Relaxed surfaces of TlInSe2 (I4/mcm)

Miller indices refer to the conventional cell with roughly a = 8.1 Å, c = 6.8 Å. A slab's termination, or an adsorbate's site, needn't be the most stable one. Unless it was free, the lattice is the bulk crystal's, which may come from another functional.

A (110) slab (6 In, 12 Se and 6 Tl atoms), relaxed in r2SCAN+rVV10:
24
Lattice="6.6517 0 0 -3.1159 5.8767 0 0 0 31.4988" pbc="T T F"
Tl 2.652 4.408 7.542
Se 4.21 1.469 8.06
In 3.257 0.067 10.032
In -1.489 2.871 10.032
Se 1.048 3.463 10.033
Se -2.396 5.352 10.033
Se 4.21 1.469 12.031
Tl 0.884 1.469 12.946
Tl 2.652 4.408 12.859
Se -0.674 4.408 13.77
Se 5.917 0.469 15.749
Se 2.502 2.47 15.749
In 5.073 2.951 15.749
In 0.23 5.864 15.749
Se -0.674 4.408 17.729
Tl 0.884 1.469 18.553
Tl 2.652 4.408 18.64
Se 4.21 1.469 19.468
In 3.257 0.067 21.466
In -1.489 2.871 21.466
Se 1.048 3.463 21.466
Se -2.396 5.352 21.466
Se 4.21 1.469 23.438
Tl 2.652 4.408 23.957

A (110) slab (6 In, 12 Se and 6 Tl atoms), relaxed in r2SCAN+rVV10 with the first 11 atoms held:
24
Lattice="6.6517 0 0 -3.1159 5.8767 0 0 0 30.628" pbc="T T F"
Se 4.21 1.469 12.029
Tl 0.884 1.469 12.9
Tl 2.652 4.408 12.9
Se -0.674 4.408 13.77
In 3.326 0 15.749
Se 5.906 0.449 15.749
Se 2.514 2.489 15.749
In -1.558 2.938 15.749
Se -0.674 4.408 17.728
Tl 0.884 1.469 18.599
Tl 2.652 4.408 18.599
Tl 0.884 1.469 7.3
Tl 2.652 4.408 7.3
Se 4.21 1.469 8.025
Se 1.019 3.389 9.92
Se -2.367 5.426 9.92
In 3.333 0.012 10.079
In 5.087 2.926 10.079
Se 4.21 1.469 19.243
Se 1.016 3.391 21.217
Se -2.364 5.425 21.217
In 3.331 0.009 21.314
In 5.089 2.93 21.314
Se 4.21 1.469 23.213

A (100) slab (6 In, 12 Se and 6 Tl atoms), relaxed in r2SCAN+rVV10:
24
Lattice="6.8584 0 0 0 8.0605 0 0 0 25.2591" pbc="T T F"
Se 3.429 2.609 7.243
Se 0 5.451 7.243
In 1.715 4.03 8.56
In 5.144 4.03 8.56
Tl 1.715 0 8.71
Tl 5.144 0 8.71
Se 0 2.607 9.997
Se 3.429 5.454 9.997
Se 3.429 1.386 11.216
Se 0 6.674 11.216
In 1.715 0 12.63
In 5.144 0 12.63
Tl 1.715 4.03 12.63
Tl 5.144 4.03 12.63
Se 0 1.386 14.043
Se 3.429 6.674 14.043
Se 3.429 2.607 15.262
Se 0 5.454 15.262
Tl 1.715 0 16.55
Tl 5.144 0 16.55
In 1.715 4.03 16.699
In 5.144 4.03 16.699
Se 0 2.609 18.017
Se 3.429 5.451 18.017
